Relaxed structures from a DFT study of the coincidence interface of Cu(111) with Al-terminated wurtzite AlN(0001)

They can include metastable forms and reference structures, such as a clean host or a free molecule. Learned potentials proposed many of the starting structures, and made any amorphous part.

A slab (Al36Cu52N36), relaxed in r2SCAN with the first 18 atoms held:
124
Lattice="8.849 2.1896 0 -6.3207 6.5687 0 0 0 29.021" pbc="T T F"
Al -0.467 1.668 22.433
Al 2.483 2.398 22.433
Al 5.433 3.128 22.433
Al -2.574 3.858 22.433
Al 0.376 4.588 22.433
Al 3.326 5.317 22.433
Al -4.681 6.047 22.433
Al -1.731 6.777 22.433
Al 1.219 7.507 22.433
N 0.797 2.885 23.022
N 3.747 3.614 23.022
N 6.697 4.344 23.022
N -1.31 5.074 23.022
N 1.64 5.804 23.022
N 4.59 6.534 23.022
N -3.416 7.264 23.022
N -0.467 7.994 23.022
N 2.483 8.723 23.022
Cu -1.733 1.915 6.333
Cu 0.804 1.911 6.329
Cu 3.329 1.909 6.335
Cu 5.852 1.908 6.333
Cu -0.471 4.1 6.335
Cu 2.061 4.101 6.317
Cu 4.587 4.106 6.329
Cu 0.794 6.285 6.329
Cu 3.326 6.295 6.335
Cu 2.066 8.48 6.333
Cu -2.999 4.106 6.352
Cu -4.253 6.291 6.352
Cu -1.734 6.285 6.352
Cu -0.461 1.186 8.357
Cu 2.068 1.185 8.385
Cu 4.584 1.176 8.382
Cu -1.733 3.378 8.382
Cu 0.802 3.374 8.36
Cu 3.32 3.374 8.36
Cu 5.847 3.374 8.357
Cu -2.995 5.561 8.418
Cu -0.467 5.554 8.385
Cu 2.062 5.555 8.36
Cu 4.584 5.565 8.385
Cu 0.798 7.742 8.357
Cu 3.333 7.748 8.382
Cu 0.804 0.444 10.416
Cu -0.45 2.649 10.402
Cu 2.061 2.649 10.425
Cu 7.118 2.641 10.37
Cu 4.574 2.652 10.402
Cu 0.804 4.827 10.425
Cu 3.319 4.827 10.425
Cu 5.857 4.84 10.416
Cu -0.476 7.019 10.416
Cu 2.06 7.002 10.402
Cu -4.258 4.82 10.475
Cu -1.723 4.837 10.475
Cu -3.005 7.024 10.475
Cu -1.714 1.903 12.418
Cu 5.853 1.93 12.418
Cu 2.046 8.47 12.418
Cu 0.799 1.888 12.48
Cu 3.327 1.931 12.533
Cu -0.451 4.09 12.533
Cu 2.061 4.101 12.545
Cu 4.609 4.114 12.48
Cu 0.777 6.301 12.48
Cu 3.308 6.282 12.533
Cu -2.97 4.093 12.577
Cu -4.279 6.273 12.577
Cu -1.736 6.316 12.577
Al 0.799 2.894 14.874
Al 3.738 3.611 14.874
Al 6.68 4.347 14.892
Al -1.313 5.063 14.885
Al 1.648 5.798 14.874
Al 4.582 6.542 14.885
Al -3.405 7.267 14.885
Al -0.461 7.978 14.892
Al 2.493 8.737 14.892
N -0.472 1.678 15.489
N 2.481 2.397 15.497
N 5.427 3.118 15.489
N -2.584 3.858 15.498
N 0.376 4.59 15.497
N 3.328 5.316 15.497
N -4.675 6.056 15.498
N -1.727 6.768 15.498
N 1.23 7.507 15.489
Al -0.467 1.671 17.426
Al 2.484 2.398 17.431
Al 5.43 3.126 17.426
Al -2.578 3.858 17.434
Al 0.376 4.586 17.431
Al 3.325 5.318 17.431
Al -4.678 6.051 17.434
Al -1.729 6.773 17.434
Al 1.222 7.506 17.426
N 0.798 2.884 18
N 3.747 3.615 18
N 6.694 4.343 17.996
N -1.31 5.071 18.002
N 1.639 5.804 18
N 4.587 6.536 18.002
N -3.413 7.265 18.002
N -0.465 7.992 17.996
N 2.483 8.726 17.996
Al 0.797 2.884 19.933
Al 3.747 3.615 19.933
Al 6.696 4.343 19.932
Al -1.31 5.073 19.935
Al 1.64 5.804 19.933
Al 4.589 6.534 19.935
Al -3.415 7.264 19.935
Al -0.466 7.993 19.932
Al 2.482 8.724 19.932
N -0.468 1.668 20.49
N 2.483 2.398 20.491
N 5.433 3.127 20.49
N -2.575 3.857 20.49
N 0.376 4.587 20.491
N 3.325 5.317 20.491
N -4.681 6.048 20.49
N -1.73 6.777 20.49
N 1.219 7.507 20.49

A slab (Al36Cu52N36), relaxed in r2SCAN with the first 18 atoms held:
124
Lattice="8.849 2.1896 0 -6.3207 6.5687 0 0 0 29.021" pbc="T T F"
Al 1.27 1.206 22.433
Al 4.22 1.936 22.433
Al 7.17 2.666 22.433
Al -0.837 3.396 22.433
Al 2.113 4.126 22.433
Al 5.063 4.856 22.433
Al -2.944 5.586 22.433
Al 0.006 6.315 22.433
Al 2.956 7.045 22.433
N 0.849 2.909 23.022
N 3.799 3.639 23.022
N 6.748 4.369 23.022
N -1.258 5.099 23.022
N 1.692 5.829 23.022
N 4.641 6.559 23.022
N -3.365 7.289 23.022
N -0.415 8.018 23.022
N 2.534 8.748 23.022
Cu 0.003 0.473 6.322
Cu -1.265 2.668 6.329
Cu 1.268 2.671 6.322
Cu 3.803 2.671 6.329
Cu 6.326 2.666 6.339
Cu -2.522 4.855 6.339
Cu 2.535 4.856 6.339
Cu 5.063 4.856 6.329
Cu -3.781 7.045 6.322
Cu 3.8 7.039 6.329
Cu 0.003 4.858 6.352
Cu -1.254 7.047 6.352
Cu 1.27 7.041 6.352
Cu 0 1.939 8.346
Cu 2.54 1.94 8.346
Cu -5.05 6.309 8.346
Cu 5.064 1.944 8.386
Cu 7.587 1.938 8.377
Cu -3.787 4.118 8.378
Cu -1.265 4.123 8.386
Cu 1.274 4.128 8.377
Cu 3.806 4.129 8.378
Cu 6.32 4.13 8.378
Cu -2.522 6.311 8.377
Cu 0.006 6.315 8.407
Cu 2.54 6.31 8.386
Cu 1.27 1.206 10.353
Cu 3.802 1.2 10.407
Cu 0.01 3.402 10.407
Cu 2.554 3.392 10.406
Cu 7.585 3.415 10.406
Cu -3.8 5.571 10.406
Cu 2.527 7.775 10.407
Cu -2.533 3.398 10.455
Cu 5.069 3.404 10.455
Cu -1.264 5.578 10.453
Cu 1.28 5.584 10.453
Cu 3.802 5.576 10.455
Cu 0.003 7.784 10.453
Cu 0.01 0.491 12.411
Cu 1.281 2.655 12.411
Cu -3.801 7.041 12.411
Cu 3.807 2.639 12.501
Cu -1.238 2.687 12.501
Cu 6.346 2.682 12.542
Cu 2.538 4.831 12.542
Cu -2.545 4.865 12.542
Cu 0.018 4.853 12.527
Cu -1.266 7.036 12.527
Cu 1.266 7.057 12.527
Cu 3.771 7.052 12.501
Cu 5.063 4.856 12.618
Al 0.837 2.915 14.889
Al 3.792 3.654 14.885
Al -4.192 4.368 14.885
Al 6.739 4.356 14.885
Al -1.253 5.099 14.876
Al 1.689 5.833 14.876
Al -3.354 7.296 14.889
Al -0.418 8.014 14.876
Al 2.536 8.735 14.889
N 1.27 1.206 15.483
N 4.221 1.948 15.494
N 7.17 2.658 15.494
N -0.847 3.391 15.494
N 2.106 4.13 15.494
N 5.063 4.856 15.501
N -2.936 5.59 15.494
N 0.006 6.315 15.5
N 2.965 7.039 15.494
Al 1.27 1.206 17.423
Al 4.219 1.94 17.429
Al 7.167 2.663 17.43
Al -0.839 3.394 17.429
Al 2.111 4.129 17.43
Al 5.063 4.856 17.436
Al -2.94 5.585 17.43
Al 0.006 6.315 17.432
Al 2.959 7.044 17.429
N 0.848 2.909 17.995
N 3.796 3.641 18.001
N -4.205 4.37 18.001
N 6.748 4.366 18.001
N -1.256 5.097 18.001
N 1.693 5.831 18.001
N -3.365 7.289 17.995
N -0.418 8.018 18.001
N 2.535 8.748 17.995
Al 0.849 2.909 19.931
Al 3.798 3.64 19.934
Al 6.748 4.368 19.934
Al -1.257 5.098 19.934
Al 1.692 5.83 19.934
Al 4.642 6.559 19.934
Al -3.365 7.289 19.931
Al -0.416 8.018 19.934
Al 2.535 8.748 19.931
N 1.27 1.206 20.489
N 4.219 1.936 20.49
N 7.17 2.665 20.49
N -0.836 3.395 20.49
N 2.112 4.126 20.49
N 5.063 4.856 20.49
N -2.943 5.586 20.49
N 0.006 6.315 20.491
N 2.956 7.046 20.49

A slab (Al36Cu53N36), relaxed in r2SCAN with the first 18 atoms held:
125
Lattice="8.849 2.1896 0 -6.3207 6.5687 0 0 0 29.021" pbc="T T F"
Al 1.263 1.252 22.433
Al 4.213 1.982 22.433
Al 7.162 2.712 22.433
Al -0.844 3.442 22.433
Al 2.106 4.171 22.433
Al 5.056 4.901 22.433
Al -2.951 5.631 22.433
Al -0.001 6.361 22.433
Al 2.949 7.091 22.433
N -0.001 0.036 23.022
N 2.949 0.765 23.022
N 5.898 1.495 23.022
N -2.108 2.225 23.022
N 0.842 2.955 23.022
N 3.791 3.685 23.022
N -4.215 4.415 23.022
N -1.265 5.145 23.022
N 1.684 5.874 23.022
Cu 1.681 0.524 6.188
Cu -2.11 2.71 6.187
Cu 0.423 2.71 6.187
Cu 2.956 2.714 6.221
Cu 5.475 2.704 6.221
Cu 8 2.708 6.191
Cu -3.373 4.907 6.191
Cu -0.844 4.904 6.187
Cu 1.69 4.899 6.191
Cu 4.216 4.903 6.188
Cu -2.113 7.097 6.221
Cu 0.42 7.087 6.188
Cu 2.949 7.091 6.166
Cu -0.849 1.984 8.217
Cu 1.687 1.981 8.229
Cu 6.742 1.952 8.241
Cu -2.104 4.175 8.217
Cu 0.421 4.166 8.217
Cu 2.974 4.187 8.241
Cu 5.475 4.17 8.229
Cu -5.908 6.345 8.219
Cu -3.398 6.375 8.241
Cu -0.844 6.363 8.229
Cu 1.702 6.362 8.219
Cu 4.203 6.376 8.219
Cu 4.213 1.982 8.307
Cu 0.408 1.206 10.221
Cu 6.742 3.383 10.228
Cu 1.735 3.471 10.228
Cu 0.466 5.644 10.221
Cu -2.159 5.66 10.228
Cu 5.443 5.664 10.221
Cu -0.844 3.442 10.301
Cu -4.653 5.627 10.332
Cu 2.953 5.648 10.332
Cu 1.697 7.808 10.332
Cu 2.913 1.273 10.362
Cu 4.249 3.462 10.362
Cu -0.844 7.78 10.362
Cu -2.386 2.549 12.151
Cu 0.7 2.552 12.151
Cu -0.846 5.223 12.151
Cu 8.028 2.776 12.408
Cu -3.328 4.85 12.408
Cu 1.617 4.889 12.408
Cu 5.459 2.644 12.468
Cu 3.017 2.73 12.468
Cu 4.107 4.92 12.477
Cu -4.6 6.99 12.477
Cu -2.158 7.141 12.468
Cu 2.949 7.091 12.546
Cu 0.49 7.173 12.477
Cu -0.844 3.442 13.469
Al 0.01 0.028 14.841
Al 2.954 0.764 14.845
Al 5.897 1.501 14.845
Al 3.787 3.681 14.845
Al -4.227 4.409 14.841
Al 1.685 5.888 14.841
Al 0.915 2.937 14.968
Al 6.689 4.36 14.968
Al -1.286 5.217 14.968
N 1.276 1.229 15.497
N 4.213 1.982 15.486
N 7.175 2.686 15.5
N -0.844 3.442 15.501
N 2.122 4.195 15.5
N 5.029 4.902 15.497
N -2.98 5.634 15.5
N 0.013 6.384 15.497
N 2.949 7.091 15.476
Al 1.27 1.238 17.433
Al 4.213 1.982 17.423
Al 7.167 2.699 17.434
Al 2.115 4.182 17.434
Al 5.04 4.903 17.433
Al -2.965 5.633 17.434
Al 0.008 6.374 17.433
Al 2.949 7.091 17.414
Al -0.844 3.442 17.457
N 0.002 0.031 18.002
N 2.953 0.767 18.005
N 5.895 1.499 18.005
N -2.113 2.222 17.982
N 0.847 2.953 17.982
N 3.79 3.68 18.005
N -4.221 4.414 18.002
N -1.266 5.15 17.982
N 1.687 5.88 18.002
Al 0 0.033 19.936
Al 2.951 0.766 19.937
Al 5.897 1.497 19.937
Al -2.111 2.223 19.932
Al 0.845 2.954 19.932
Al 3.791 3.683 19.937
Al -4.217 4.415 19.936
Al -1.266 5.148 19.932
Al 1.686 5.877 19.936
N 1.263 1.252 20.486
N 4.213 1.982 20.494
N 7.163 2.713 20.486
N -0.844 3.442 20.474
N 2.105 4.172 20.486
N 5.056 4.901 20.486
N -2.95 5.63 20.486
N -0.002 6.361 20.486
N 2.949 7.091 20.494

A slab (Al36Cu51N36), relaxed in r2SCAN with the first 18 atoms held:
123
Lattice="8.849 2.1896 0 -6.3207 6.5687 0 0 0 29.021" pbc="T T F"
Al -0.418 1.691 22.433
Al 2.532 2.421 22.433
Al 5.481 3.151 22.433
Al -2.525 3.881 22.433
Al 0.425 4.611 22.433
Al 3.374 5.341 22.433
Al -4.632 6.071 22.433
Al -1.682 6.8 22.433
Al 1.267 7.53 22.433
N 0.846 2.908 23.022
N 3.796 3.638 23.022
N 6.745 4.368 23.022
N -1.261 5.097 23.022
N 1.689 5.827 23.022
N 4.639 6.557 23.022
N -3.368 7.287 23.022
N -0.418 8.017 23.022
N 2.532 8.747 23.022
Cu 1.687 1.489 6.349
Cu 4.218 1.485 6.348
Cu -3.371 5.864 6.349
Cu -0.845 1.49 6.367
Cu -2.106 3.671 6.366
Cu 0.422 3.673 6.376
Cu 2.955 3.678 6.368
Cu 5.485 3.677 6.365
Cu -0.841 5.861 6.369
Cu 1.687 5.865 6.384
Cu 4.218 5.866 6.375
Cu 0.422 8.057 6.375
Cu 2.947 8.057 6.369
Cu 0.425 0.768 8.395
Cu 2.952 0.756 8.369
Cu -0.847 2.943 8.421
Cu 1.691 2.95 8.403
Cu 4.225 2.937 8.393
Cu 6.744 2.952 8.419
Cu -4.639 5.136 8.401
Cu -2.115 5.131 8.395
Cu 0.421 5.13 8.415
Cu 2.956 5.135 8.412
Cu 5.486 5.132 8.418
Cu -0.839 7.319 8.402
Cu 1.684 7.329 8.413
Cu 2.955 2.2 10.428
Cu 8.025 2.227 10.447
Cu 4.217 4.382 10.446
Cu -4.622 6.604 10.428
Cu -2.119 6.599 10.43
Cu -2.105 2.214 10.506
Cu 0.431 2.224 10.46
Cu 5.484 2.204 10.456
Cu -3.379 4.405 10.456
Cu -0.86 4.413 10.452
Cu 1.685 4.428 10.471
Cu 0.444 6.584 10.469
Cu 2.932 6.58 10.466
Cu 0.409 3.702 12.482
Cu 2.937 3.662 12.46
Cu 4.197 5.836 12.471
Cu -0.844 5.882 12.466
Cu 0.455 8.049 12.476
Cu 2.968 8.044 12.457
Cu -0.829 1.477 12.595
Cu 1.693 1.498 12.552
Cu 4.227 1.472 12.553
Cu -2.108 3.683 12.598
Cu 5.47 3.665 12.591
Cu -3.386 5.856 12.551
Al 0.001 0.001 14.86
Al 0.862 2.883 14.859
Al 3.805 3.636 14.859
Al -4.194 4.399 14.859
Al 6.745 4.371 14.886
Al -1.267 5.094 14.86
Al -3.367 7.29 14.873
Al -0.45 8.018 14.858
Al 1.69 5.828 15.091
N -0.418 1.694 15.495
N 2.542 2.426 15.501
N 5.481 3.153 15.495
N -2.524 3.885 15.495
N 0.421 4.592 15.48
N 3.395 5.349 15.478
N -4.639 6.081 15.501
N -1.685 6.793 15.502
N 1.252 7.546 15.477
Al -0.418 1.692 17.427
Al 2.534 2.421 17.428
Al 5.48 3.154 17.427
Al -2.523 3.884 17.428
Al 0.414 4.596 17.439
Al 3.395 5.341 17.438
Al -4.631 6.076 17.428
Al -1.685 6.801 17.428
Al 1.259 7.55 17.438
N 0.847 2.903 18.001
N 3.797 3.639 18
N -4.206 4.373 18
N 6.745 4.369 17.997
N -1.261 5.099 18.001
N 1.689 5.829 17.958
N -3.368 7.289 18.003
N -0.424 8.021 18
N 2.531 8.749 18
Al 0.847 2.906 19.936
Al 3.796 3.638 19.936
Al 6.745 4.369 19.933
Al -1.262 5.099 19.936
Al 1.689 5.828 19.925
Al 4.641 6.56 19.936
Al -3.368 7.288 19.934
Al -0.421 8.019 19.936
Al 2.532 8.748 19.935
N -0.419 1.692 20.489
N 2.532 2.422 20.49
N 5.482 3.153 20.489
N -2.524 3.881 20.489
N 0.427 4.613 20.48
N 3.372 5.343 20.48
N -4.632 6.072 20.489
N -1.682 6.801 20.49
N 1.267 7.528 20.48

A slab (Al36Cu51N36), relaxed in r2SCAN with the first 18 atoms held:
123
Lattice="8.849 2.1896 0 -6.3207 6.5687 0 0 0 29.021" pbc="T T F"
Al -0.413 1.687 22.433
Al 2.536 2.417 22.433
Al 5.486 3.147 22.433
Al -2.52 3.877 22.433
Al 0.43 4.607 22.433
Al 3.379 5.337 22.433
Al -4.627 6.067 22.433
Al -1.677 6.796 22.433
Al 1.272 7.526 22.433
N 0.851 2.904 23.022
N 3.801 3.634 23.022
N 6.75 4.364 23.022
N -1.256 5.093 23.022
N 1.694 5.823 23.022
N 4.643 6.553 23.022
N -3.363 7.283 23.022
N -0.413 8.013 23.022
N 2.536 8.743 23.022
Cu 2.958 2.171 6.348
Cu 1.694 4.363 6.348
Cu -4.624 6.555 6.348
Cu -2.102 6.554 6.348
Cu 0.429 6.553 6.348
Cu 2.958 6.553 6.348
Cu 0.431 2.177 6.354
Cu 5.488 2.171 6.354
Cu 8.016 2.178 6.355
Cu -3.366 4.363 6.354
Cu -0.839 4.363 6.355
Cu 4.224 4.36 6.355
Cu 6.75 4.364 6.351
Cu 1.692 1.439 8.39
Cu 4.218 1.448 8.39
Cu -0.831 1.451 8.392
Cu -2.107 3.633 8.392
Cu 0.423 3.643 8.393
Cu 2.951 3.631 8.389
Cu 5.491 3.627 8.392
Cu -3.358 5.824 8.39
Cu -0.834 5.831 8.389
Cu 1.694 5.823 8.382
Cu 4.218 5.813 8.393
Cu 0.441 8.014 8.393
Cu 2.964 8.008 8.389
Cu 0.426 0.713 10.444
Cu 1.671 2.904 10.431
Cu 4.222 2.907 10.444
Cu -4.616 5.074 10.431
Cu -2.096 5.091 10.444
Cu -0.823 7.302 10.431
Cu -0.849 2.906 10.453
Cu 6.759 2.915 10.453
Cu 0.444 5.116 10.452
Cu 2.931 5.095 10.452
Cu 5.491 5.08 10.453
Cu -3.363 7.283 10.461
Cu 1.706 7.259 10.452
Cu 2.939 3.624 12.461
Cu 0.422 3.662 12.474
Cu -0.834 5.844 12.461
Cu 4.201 5.803 12.474
Cu 0.458 8.005 12.474
Cu 2.975 8.002 12.461
Cu -0.825 1.441 12.589
Cu 4.235 1.434 12.554
Cu 1.696 1.46 12.554
Cu -2.101 3.644 12.589
Cu 5.479 3.626 12.589
Cu -3.378 5.817 12.554
Al 0.868 2.878 14.859
Al 3.81 3.629 14.862
Al -4.192 4.391 14.859
Al 6.75 4.364 14.885
Al -1.265 5.088 14.862
Al -6.313 6.564 14.862
Al -3.363 7.283 14.876
Al -0.444 8.011 14.859
Al 1.694 5.823 15.083
N -0.413 1.688 15.495
N 2.547 2.42 15.503
N 5.486 3.146 15.495
N -2.521 3.877 15.495
N 0.424 4.588 15.477
N 3.398 5.342 15.477
N -4.634 6.074 15.503
N -1.68 6.786 15.503
N 1.258 7.54 15.477
Al -0.414 1.686 17.428
Al 2.539 2.415 17.429
Al 5.485 3.148 17.428
Al -2.519 3.877 17.428
Al 0.418 4.591 17.438
Al 3.399 5.335 17.438
Al -4.627 6.07 17.429
Al -1.681 6.795 17.429
Al 1.264 7.544 17.438
N 0.852 2.898 18
N 3.802 3.634 18
N -4.201 4.367 18
N 6.75 4.364 17.997
N -1.256 5.092 18
N 1.694 5.823 17.958
N -3.363 7.283 18.004
N -0.419 8.015 18
N 2.536 8.744 18
Al 0.852 2.901 19.936
Al 3.801 3.633 19.936
Al 6.75 4.364 19.933
Al -1.257 5.093 19.936
Al 1.694 5.823 19.925
Al 4.645 6.555 19.936
Al -3.363 7.283 19.935
Al -0.416 8.014 19.936
Al 2.537 8.743 19.936
N -0.414 1.687 20.489
N 2.537 2.417 20.49
N 5.486 3.148 20.489
N -2.52 3.876 20.489
N 0.432 4.608 20.48
N 3.377 5.338 20.48
N -4.627 6.067 20.49
N -1.678 6.796 20.49
N 1.272 7.524 20.48

A slab (Al36Cu52N36), relaxed in r2SCAN with the first 18 atoms held:
124
Lattice="8.849 2.1896 0 -6.3207 6.5687 0 0 0 29.021" pbc="T T F"
Al -0.418 1.697 22.433
Al 2.532 2.427 22.433
Al 5.481 3.156 22.433
Al -2.525 3.886 22.433
Al 0.425 4.616 22.433
Al 3.374 5.346 22.433
Al -4.632 6.076 22.433
Al -1.682 6.806 22.433
Al 1.267 7.536 22.433
N 0.846 2.913 23.022
N 3.796 3.643 23.022
N 6.745 4.373 23.022
N -1.261 5.103 23.022
N 1.689 5.833 23.022
N 4.638 6.562 23.022
N -3.368 7.292 23.022
N -0.418 8.022 23.022
N 2.532 8.752 23.022
Cu -1.506 2.019 6.332
Cu 1.03 2.015 6.325
Cu 3.558 2.013 6.327
Cu 6.08 2.012 6.33
Cu -0.243 4.202 6.338
Cu 2.289 4.203 6.315
Cu 4.816 4.21 6.325
Cu -4.023 6.394 6.343
Cu -1.503 6.388 6.349
Cu 1.022 6.387 6.33
Cu 3.556 6.396 6.33
Cu 2.293 8.583 6.328
Cu -2.769 4.209 6.35
Cu -0.235 1.291 8.354
Cu 2.297 1.289 8.372
Cu 4.813 1.282 8.378
Cu -1.506 3.48 8.389
Cu 1.03 3.476 8.362
Cu 3.55 3.476 8.355
Cu 6.073 3.478 8.358
Cu -5.287 5.661 8.37
Cu -2.765 5.664 8.412
Cu -0.24 5.656 8.389
Cu 2.291 5.655 8.358
Cu 4.815 5.665 8.382
Cu 1.024 7.847 8.354
Cu 1.034 0.55 10.397
Cu 7.345 2.749 10.369
Cu -0.222 2.754 10.408
Cu 2.294 2.75 10.416
Cu 4.804 2.754 10.405
Cu 1.032 4.93 10.427
Cu 3.549 4.925 10.421
Cu 6.083 4.939 10.429
Cu -0.251 7.125 10.416
Cu 2.288 7.107 10.388
Cu -4.029 4.92 10.46
Cu -1.499 4.938 10.484
Cu -2.775 7.127 10.463
Cu -1.48 2.009 12.437
Cu 6.087 2.035 12.425
Cu 2.281 8.576 12.394
Cu 1.033 1.992 12.466
Cu 3.556 2.027 12.532
Cu -0.223 4.199 12.549
Cu 2.286 4.202 12.538
Cu 4.833 4.213 12.505
Cu -4.051 6.372 12.538
Cu 1.007 6.409 12.467
Cu 3.529 6.385 12.505
Cu -2.753 4.194 12.592
Cu -1.509 6.418 12.58
Al 0.01 0.002 14.894
Al 2.965 0.733 14.882
Al 0.844 2.919 14.875
Al 3.79 3.641 14.868
Al -4.212 4.383 14.882
Al 6.726 4.374 14.887
Al -1.263 5.093 14.885
Al 1.699 5.822 14.876
Al -0.414 8.007 14.887
N -0.427 1.704 15.486
N 2.529 2.429 15.495
N 5.475 3.146 15.488
N -2.532 3.887 15.496
N 0.425 4.616 15.495
N 3.38 5.346 15.494
N -4.625 6.086 15.492
N -1.678 6.798 15.495
N 1.276 7.531 15.485
Al -0.42 1.699 17.423
Al 2.533 2.428 17.429
Al 5.479 3.154 17.425
Al -2.528 3.887 17.432
Al 0.424 4.614 17.43
Al 3.375 5.346 17.428
Al -4.629 6.08 17.429
Al -1.68 6.803 17.432
Al 1.27 7.533 17.423
N 0.846 2.911 17.998
N 3.796 3.644 17.999
N 6.743 4.372 17.995
N -1.261 5.1 18
N 1.688 5.831 17.998
N 4.637 6.565 17.999
N -3.364 7.294 17.999
N -0.416 8.021 17.995
N 2.532 8.753 17.993
Al 0.846 2.912 19.932
Al 3.796 3.643 19.933
Al 6.745 4.372 19.931
Al -1.261 5.102 19.934
Al 1.689 5.832 19.932
Al 4.638 6.563 19.933
Al -3.367 7.293 19.933
Al -0.417 8.022 19.931
Al 2.531 8.752 19.93
N -0.419 1.696 20.489
N 2.532 2.427 20.49
N 5.481 3.155 20.489
N -2.526 3.886 20.489
N 0.425 4.615 20.49
N 3.374 5.346 20.49
N -4.632 6.077 20.489
N -1.681 6.806 20.489
N 1.268 7.536 20.489

A slab (Al36Cu52N36), relaxed in r2SCAN with the first 18 atoms held:
124
Lattice="8.849 2.1896 0 -6.3207 6.5687 0 0 0 29.021" pbc="T T F"
Al -0.418 1.697 22.433
Al 2.532 2.427 22.433
Al 5.481 3.156 22.433
Al -2.525 3.886 22.433
Al 0.425 4.616 22.433
Al 3.374 5.346 22.433
Al -4.632 6.076 22.433
Al -1.682 6.806 22.433
Al 1.267 7.536 22.433
N 0.846 2.913 23.022
N 3.796 3.643 23.022
N 6.745 4.373 23.022
N -1.261 5.103 23.022
N 1.689 5.833 23.022
N 4.638 6.562 23.022
N -3.368 7.292 23.022
N -0.418 8.022 23.022
N 2.532 8.752 23.022
Cu -1.318 2.191 6.332
Cu 1.216 2.186 6.325
Cu 3.748 2.184 6.32
Cu 6.27 2.184 6.326
Cu 8.8 2.185 6.325
Cu -2.577 4.38 6.345
Cu -0.054 4.374 6.344
Cu 2.476 4.372 6.318
Cu 5.006 4.379 6.318
Cu -3.834 6.565 6.334
Cu -1.311 6.561 6.347
Cu 1.211 6.557 6.333
Cu 3.744 6.564 6.325
Cu -0.05 1.462 8.354
Cu 2.487 1.461 8.36
Cu 5.004 1.455 8.374
Cu 1.217 3.647 8.37
Cu 3.743 3.645 8.351
Cu 6.262 3.649 8.358
Cu -1.318 3.65 8.395
Cu -5.099 5.831 8.357
Cu -2.572 5.835 8.4
Cu -0.051 5.828 8.398
Cu 2.48 5.825 8.359
Cu 5.007 5.832 8.372
Cu 1.21 8.019 8.356
Cu 1.225 0.724 10.378
Cu -2.58 2.913 10.437
Cu -0.036 2.926 10.42
Cu 2.49 2.92 10.411
Cu 4.996 2.923 10.411
Cu 7.53 2.923 10.376
Cu -3.84 5.087 10.43
Cu 1.22 5.104 10.439
Cu 3.741 5.092 10.413
Cu -2.58 7.296 10.444
Cu -0.065 7.299 10.427
Cu 2.474 7.283 10.38
Cu -1.313 5.105 10.49
Cu 8.798 2.184 12.382
Cu -1.287 2.183 12.464
Cu 1.229 2.164 12.452
Cu 3.745 2.182 12.529
Cu 6.28 2.208 12.455
Cu 2.477 4.372 12.531
Cu 5.011 4.379 12.526
Cu -3.858 6.541 12.481
Cu 1.202 6.587 12.478
Cu 3.718 6.56 12.466
Cu -2.58 4.36 12.583
Cu -0.032 4.373 12.576
Cu -1.323 6.577 12.587
Al 2.964 0.74 14.881
Al 0.837 2.917 14.88
Al 3.795 3.644 14.864
Al -4.206 4.381 14.88
Al 6.726 4.374 14.882
Al -1.263 5.102 14.885
Al 1.697 5.817 14.88
Al -6.316 6.564 14.896
Al -0.414 8.012 14.881
N -0.429 1.699 15.485
N 2.527 2.435 15.492
N 5.477 3.149 15.491
N -2.527 3.89 15.495
N 0.422 4.616 15.495
N 3.382 5.347 15.492
N -4.625 6.086 15.487
N -1.679 6.805 15.495
N 1.273 7.526 15.486
Al -0.422 1.699 17.424
Al 2.531 2.429 17.427
Al 5.479 3.156 17.426
Al -2.527 3.889 17.431
Al 0.423 4.615 17.431
Al 3.376 5.346 17.427
Al -4.629 6.08 17.425
Al -1.68 6.806 17.432
Al 1.269 7.532 17.424
N 0.844 2.911 17.997
N 3.796 3.644 17.999
N 6.743 4.374 17.996
N -1.261 5.103 18
N 1.689 5.83 17.997
N 4.637 6.566 17.997
N -3.366 7.295 17.997
N -0.415 8.023 17.997
N 2.531 8.753 17.991
Al 0.846 2.912 19.932
Al 3.796 3.643 19.932
Al 6.745 4.373 19.932
Al -1.261 5.103 19.934
Al 1.689 5.832 19.932
Al 4.637 6.564 19.932
Al -3.367 7.293 19.932
Al -0.417 8.023 19.932
Al 2.531 8.752 19.929
N -0.419 1.696 20.488
N 2.531 2.427 20.49
N 5.481 3.156 20.49
N -2.526 3.887 20.489
N 0.425 4.616 20.489
N 3.374 5.347 20.49
N -4.632 6.077 20.489
N -1.682 6.807 20.489
N 1.268 7.536 20.488
